Relaxed surfaces of RhCuTe2 (P-3m1)

Miller indices refer to the conventional cell with roughly a = 4.0 Å, c = 5.5 Å. A slab's termination, or an adsorbate's site, needn't be the most stable one. Unless it was free, the lattice is the bulk crystal's, which may come from another functional.

A (01-11) slab (10 Cu, 10 Rh and 20 Te atoms), relaxed in r2SCAN:
40
Lattice="6.8347 0 0 2.5462 7.9452 0 0 0 29.3655" pbc="T T F"
Te 7.501 6.383 7.887
Te 5.998 2.365 8.279
Cu 5.177 7.108 8.256
Rh 2.723 7.908 8.844
Rh 1.283 3.993 8.856
Te 2.308 1.558 8.99
Te 3.601 5.286 8.984
Cu 4.536 0.357 9.74
Cu 5.799 4.242 10.077
Te 2.858 7.828 11.422
Te 1.534 3.888 11.452
Rh 2.557 1.362 11.698
Rh 3.852 5.321 11.707
Te 6.122 6.79 11.905
Te 4.818 2.78 12.035
Cu 7.217 2.031 13.185
Cu 8.506 6.028 13.162
Te 2.815 1.283 14.41
Te 4.109 5.263 14.398
Rh 6.377 6.719 14.634
Rh 5.081 2.75 14.731
Te 6.096 0.241 14.956
Te 7.349 4.207 14.967
Cu 2.951 3.442 16.203
Cu 4.241 7.439 16.181
Te 6.639 6.69 17.331
Te 5.336 2.68 17.46
Rh 6.354 0.163 17.668
Rh 7.606 4.149 17.659
Te 1.765 1.642 17.944
Te 3.089 5.582 17.914
Cu 5.659 5.228 19.289
Cu 4.375 1.167 19.626
Te 7.856 4.184 20.381
Te 9.15 7.911 20.375
Rh 1.9 1.562 20.521
Rh 3.34 5.477 20.51
Cu 6.281 2.362 21.109
Te 5.46 7.105 21.087
Te 3.957 3.087 21.479

A (01-11) slab (5 Cu, 5 Rh and 10 Te atoms), relaxed in r2SCAN with the first 7 atoms held:
20
Lattice="4.1716 0 0 -2.0858 6.5087 0 0 0 28.1593" pbc="T T F"
Cu 0 6.262 11.974
Te 2.086 2.285 13.18
Rh 0 4.011 13.477
Te 2.086 5.736 13.773
Cu 0 1.759 14.979
Te 0 4.29 16.185
Rh 2.086 6.016 16.482
Te 0 4.94 7.149
Rh 0 0.057 7.732
Te 2.086 1.7 7.706
Cu 2.086 4.098 8.628
Te 0 0.364 10.25
Rh 2.086 2.046 10.485
Te 0 3.766 10.767
Te 2.086 1.272 16.762
Cu 2.086 3.681 18.167
Te 2.086 6.193 19.117
Rh 2.086 1.342 19.435
Cu 0 5.077 19.944
Te 0 2.685 20.427

A (01-12) slab (7 Cu, 7 Rh and 14 Te atoms), relaxed in r2SCAN:
28
Lattice="4.1716 0 0 0 9.0287 0 0 0 27.9277" pbc="T T F"
Te 2.086 1.83 7.219
Te 2.086 7.512 7.357
Rh 0 0.136 7.615
Cu 2.086 5.108 8.063
Te 0 4.62 9.388
Cu 0 7.301 9.446
Rh 2.086 2.877 9.707
Te 0 1.186 9.967
Te 2.086 7.538 11.467
Cu 2.086 1.25 11.818
Rh 0 5.832 11.795
Te 2.086 4.099 12.144
Te 0 1.356 13.669
Cu 0 4.159 13.964
Rh 2.086 8.673 13.964
Te 0 6.962 14.259
Te 2.086 4.219 15.784
Rh 0 2.486 16.133
Cu 2.086 7.068 16.109
Te 2.086 0.78 16.461
Te 0 7.132 17.96
Rh 2.086 5.441 18.22
Cu 0 1.017 18.481
Te 0 3.698 18.54
Cu 2.086 3.21 19.864
Rh 0 8.182 20.313
Te 2.086 0.806 20.571
Te 2.086 6.488 20.708

A (01-12) slab (28 Cu, 28 Rh and 56 Te atoms), relaxed in r2SCAN:
112
Lattice="8.3432 0 0 4.1716 18.0575 0 0 0 27.9277" pbc="T T F"
Te 1.973 1.068 6.596
Te 6.221 1.237 6.888
Te 10.307 15.844 7.076
Te 6.194 15.859 7.052
Te 2.079 7.331 7.225
Te 6.251 7.313 7.188
Rh 4.084 17.509 7.226
Te 6.233 10.686 7.253
Te 10.401 10.694 7.327
Rh 8.225 17.574 7.392
Rh 4.181 9.007 7.603
Rh 8.343 9.011 7.615
Cu 10.338 13.246 7.734
Cu 6.193 13.189 7.804
Cu 8.469 2.023 8.114
Cu 6.25 3.385 8.31
Cu 2.678 1.821 8.858
Cu 5.103 1.218 9.194
Te 4.003 4.166 9.27
Te 8.416 4.299 9.327
Te 4.093 13.384 9.316
Te 8.286 13.411 9.337
Cu 3.576 10.755 9.444
Cu 7.699 10.818 9.397
Rh 6.263 6.006 9.57
Rh 2.082 6.12 9.648
Rh 6.191 15.165 9.67
Rh 10.39 15.164 9.708
Te 4.121 16.886 9.761
Te 4.188 7.758 9.858
Te 8.295 7.775 9.868
Te 8.313 16.854 9.892
Te 2.035 1.592 11.391
Te 6.129 10.487 11.444
Te 6.24 1.578 11.479
Te 10.299 10.488 11.456
Cu 6.187 16.956 11.649
Cu 6.195 7.708 11.73
Cu 2.031 7.762 11.746
Rh 4.081 12.179 11.739
Rh 8.248 12.185 11.735
Cu 10.477 16.845 11.74
Rh 4.133 3.256 11.823
Rh 8.316 3.271 11.795
Te 2.056 4.974 12.108
Te 6.215 4.951 12.055
Te 6.172 13.935 12.053
Te 10.361 13.938 12.086
Te 4.098 7.667 13.596
Te 8.274 7.667 13.593
Te 4.15 16.693 13.55
Te 8.292 16.703 13.563
Cu 8.272 13.929 13.831
Rh 2.054 0.352 13.912
Rh 6.197 0.352 13.913
Rh 6.192 9.375 13.904
Rh 10.363 9.387 13.921
Cu 4.105 13.91 13.862
Cu 4.101 4.835 13.993
Cu 8.279 4.851 13.964
Te 4.102 11.095 14.233
Te 8.27 11.095 14.23
Te 4.121 2.058 14.263
Te 8.322 2.069 14.275
Te 6.191 4.823 15.74
Te 6.228 13.788 15.718
Te 2.001 4.827 15.773
Te 10.387 13.81 15.771
Rh 4.144 15.49 16.03
Rh 8.304 15.505 16.003
Cu 6.308 1.923 16.084
Rh 4.076 6.577 16.09
Rh 8.253 6.582 16.087
Cu 6.204 10.999 16.08
Cu 10.368 11.054 16.095
Cu 2.021 1.809 16.175
Te 10.411 17.184 16.347
Te 1.959 8.274 16.381
Te 6.128 8.274 16.369
Te 6.206 17.17 16.435
Te 4.145 1.909 17.934
Te 4.125 10.986 17.958
Te 8.361 11.003 17.967
Te 8.296 1.877 18.065
Rh 6.22 3.599 18.119
Rh 2.021 3.598 18.157
Rh 6.254 12.641 18.178
Rh 10.436 12.755 18.256
Cu 3.526 7.943 18.432
Cu 7.745 8.006 18.383
Te 4.116 5.352 18.489
Te 8.266 5.379 18.51
Te 4.246 14.463 18.498
Te 8.177 14.594 18.555
Cu 9.273 17.545 18.631
Cu 6.85 16.931 18.969
Cu 10.423 15.381 19.513
Cu 4.3 16.741 19.71
Cu 2.023 5.574 20.022
Cu 6.167 5.518 20.091
Rh 4.173 9.752 20.213
Rh 8.353 9.754 20.224
Rh 4.058 1.191 20.435
Te 6.231 8.069 20.501
Rh 8.259 1.256 20.6
Te 2.064 8.077 20.577
Te 6.253 11.431 20.601
Te 10.424 11.449 20.637
Te 2.026 2.906 20.775
Te 6.138 2.921 20.751
Te 10.396 17.528 20.935
Te 6.148 17.697 21.227

A (0001) slab (12 Cu, 12 Rh and 24 Te atoms), relaxed in r2SCAN with the first 20 atoms held:
48
Lattice="8.3432 0 0 -4.1716 7.2254 0 0 0 30.5819" pbc="T T F"
Cu 0 0 12.584
Cu 4.172 0 12.584
Cu -2.086 3.613 12.584
Cu 2.086 3.613 12.584
Te 2.086 1.204 14.02
Te 6.257 1.204 14.02
Te 0 4.817 14.02
Te 4.172 4.817 14.02
Rh 0 0 15.291
Rh 4.172 0 15.291
Rh -2.086 3.613 15.291
Rh 2.086 3.613 15.291
Te 0 2.408 16.562
Te 4.172 2.408 16.562
Te -2.086 6.021 16.562
Te 2.086 6.021 16.562
Cu 0 0 17.998
Cu 4.172 0 17.998
Cu -2.086 3.613 17.998
Cu 2.086 3.613 17.998
Te 2.086 1.204 5.813
Cu 0.782 0.452 7.771
Cu 3.389 0.452 7.771
Cu 2.086 2.709 7.771
Te 6.257 1.182 8.53
Te 0.019 4.828 8.53
Te 4.152 4.828 8.53
Rh -2.086 3.613 9.843
Rh 2.086 3.808 9.985
Rh 0.169 7.128 9.985
Rh 4.002 7.128 9.985
Te 0.036 2.388 10.974
Te 4.135 2.388 10.974
Te -2.086 6.063 10.974
Te 2.086 6.021 11.328
Te 2.086 1.204 19.466
Te 6.257 1.169 19.453
Te 0.031 4.835 19.453
Te 4.141 4.835 19.453
Rh -2.086 3.613 20.536
Rh 2.086 3.655 20.703
Rh 0.037 7.204 20.703
Rh 4.135 7.204 20.703
Te -0.03 2.426 22.016
Te 4.202 2.426 22.016
Te -2.086 5.986 22.016
Te 2.086 6.021 21.988
Cu -2.086 3.613 23.069
